Relaxed structures: I-42d MgGeAs2(110) on I-42d ZnGeAs2(110)

1 cell of MgGeAs2(110) on 1 of ZnGeAs2(110), with [1-11] along [1-11]; the film is strained by +0.9% and −4.9% in the plane and +1.2% along its normal. The learned potential PET-MAD placed the film on the substrate, for up to three pairs of terminations. DFT then relaxed up to 6 Å on each side of the interface, with the rest of the substrate held and the rest of the film rigid, and the same atoms of each slab alone.

The interface (46 As, 23 Ge, 11 Mg and 12 Zn atoms), relaxed in r2SCAN+rVV10:
92
Lattice="6.8673 0 0 -2.2105 6.5018 0 0 0 60.48" pbc="T T F"
As 1.345 3.976 7.185
As 5.852 0.654 7.419
Zn -0.749 3.065 7.958
Ge 1.511 6.154 7.981
Zn 2.263 3.311 9.407
As 2.325 0.848 9.532
Ge -2.172 6.493 9.515
As 4.605 4.05 9.556
As 5.754 0.795 11.54
Ge 5.752 3.236 11.544
As 1.192 4.051 11.519
Zn 1.238 6.501 11.553
Zn 0 0 13.538
As 2.3 0.815 13.54
Ge 2.328 3.251 13.538
As 4.626 4.062 13.535
Ge 3.434 0 15.537
As 5.731 0.811 15.54
Zn -1.105 3.251 15.537
As 1.195 4.066 15.534
Ge 0 0 17.536
As 2.297 0.811 17.534
Zn 2.328 3.251 17.536
As 4.629 4.066 17.539
Zn 3.434 0 19.536
As 5.734 0.815 19.533
Ge -1.105 3.251 19.536
As 1.192 4.062 19.538
Zn 0 0 21.535
As 2.3 0.815 21.538
Ge 2.328 3.251 21.535
As 4.626 4.062 21.533
Ge 3.434 0 23.534
As 5.731 0.811 23.537
Zn -1.105 3.251 23.534
As 1.195 4.066 23.532
Ge 6.866 0.001 25.54
As 2.3 0.807 25.535
Zn 2.326 3.245 25.526
As 4.62 4.068 25.516
As 5.741 0.816 27.548
Ge 5.753 3.25 27.501
As 1.177 4.061 27.511
Zn 1.228 6.501 27.541
As 2.313 0.812 29.55
Ge 2.323 3.248 29.491
As 4.597 4.061 29.467
Zn -2.204 6.498 29.564
As 1.271 4.091 31.496
Ge 1.248 6.492 31.545
As 5.767 0.717 31.634
Mg 5.728 3.272 31.638
As 2.319 0.717 33.566
Mg 2.283 3.272 33.727
Ge -2.185 6.486 33.672
As 4.702 4.086 33.854
As 5.832 0.832 35.693
Mg 3.399 0.037 35.827
Ge -1.086 3.235 35.844
As 1.195 3.981 35.964
As 4.631 3.972 37.845
Mg 6.835 0.02 37.959
Ge 2.343 3.239 37.964
As 2.384 0.84 38.08
As 1.276 4.09 39.97
Mg 5.729 3.268 40.09
Ge 1.238 6.488 40.088
As 5.737 0.718 40.205
As 2.302 0.721 42.099
Mg 2.296 3.271 42.213
Ge -2.196 6.49 42.218
As 4.713 4.091 42.335
As 5.815 0.839 44.224
Mg 3.401 0.017 44.345
Ge -1.091 3.238 44.342
As 1.198 3.969 44.459
As 4.631 3.972 46.353
Mg 6.835 0.02 46.467
Ge 2.343 3.239 46.472
As 2.384 0.84 46.589
As 1.292 4.088 48.513
Mg 5.727 3.253 48.583
Ge 1.26 6.498 48.582
As 5.769 0.697 48.722
As 2.289 0.763 50.55
Ge -2.173 6.424 50.751
Mg 2.232 3.314 50.862
As 4.701 4.012 50.859
Ge -0.574 3.074 52.391
Mg 1.463 6.34 52.496
As 6.089 0.745 52.892
As 1.346 3.922 53.295

The strained slab of I-42d MgGeAs2(110) alone (22 As, 11 Ge and 11 Mg atoms), relaxed in r2SCAN+rVV10:
44
Lattice="6.8673 0 0 -2.2105 6.5018 0 0 0 35.84" pbc="T T F"
As 1.379 3.957 6.825
As 5.904 0.466 7.248
Mg -0.885 3.052 7.627
Ge 1.526 6.051 7.726
As 2.356 0.762 9.264
Mg 2.24 3.345 9.276
Ge -2.145 6.483 9.391
As 4.684 4.078 9.583
As 5.843 0.81 11.412
Mg 3.408 0.025 11.55
Ge -1.09 3.211 11.562
As 1.201 3.95 11.623
As 4.628 3.971 13.549
Mg 6.833 0.019 13.662
Ge 2.34 3.238 13.668
As 2.382 0.839 13.784
As 1.273 4.089 15.674
Mg 5.727 3.268 15.794
Ge 1.235 6.488 15.792
As 5.735 0.717 15.909
As 2.3 0.72 17.803
Mg 2.294 3.27 17.916
Ge -2.199 6.489 17.922
As 4.71 4.09 18.038
As 5.812 0.838 19.928
Mg 3.398 0.017 20.048
Ge -1.093 3.237 20.046
As 1.196 3.968 20.163
As 4.628 3.971 22.057
Mg 6.833 0.019 22.171
Ge 2.34 3.238 22.176
As 2.382 0.839 22.293
As 1.289 4.088 24.217
Mg 5.724 3.252 24.287
Ge 1.258 6.497 24.286
As 5.766 0.696 24.426
As 2.286 0.763 26.254
Ge -2.176 6.423 26.455
Mg 2.23 3.313 26.566
As 4.698 4.012 26.563
Ge -0.576 3.073 28.094
Mg 1.461 6.34 28.2
As 6.087 0.744 28.596
As 1.344 3.922 28.999
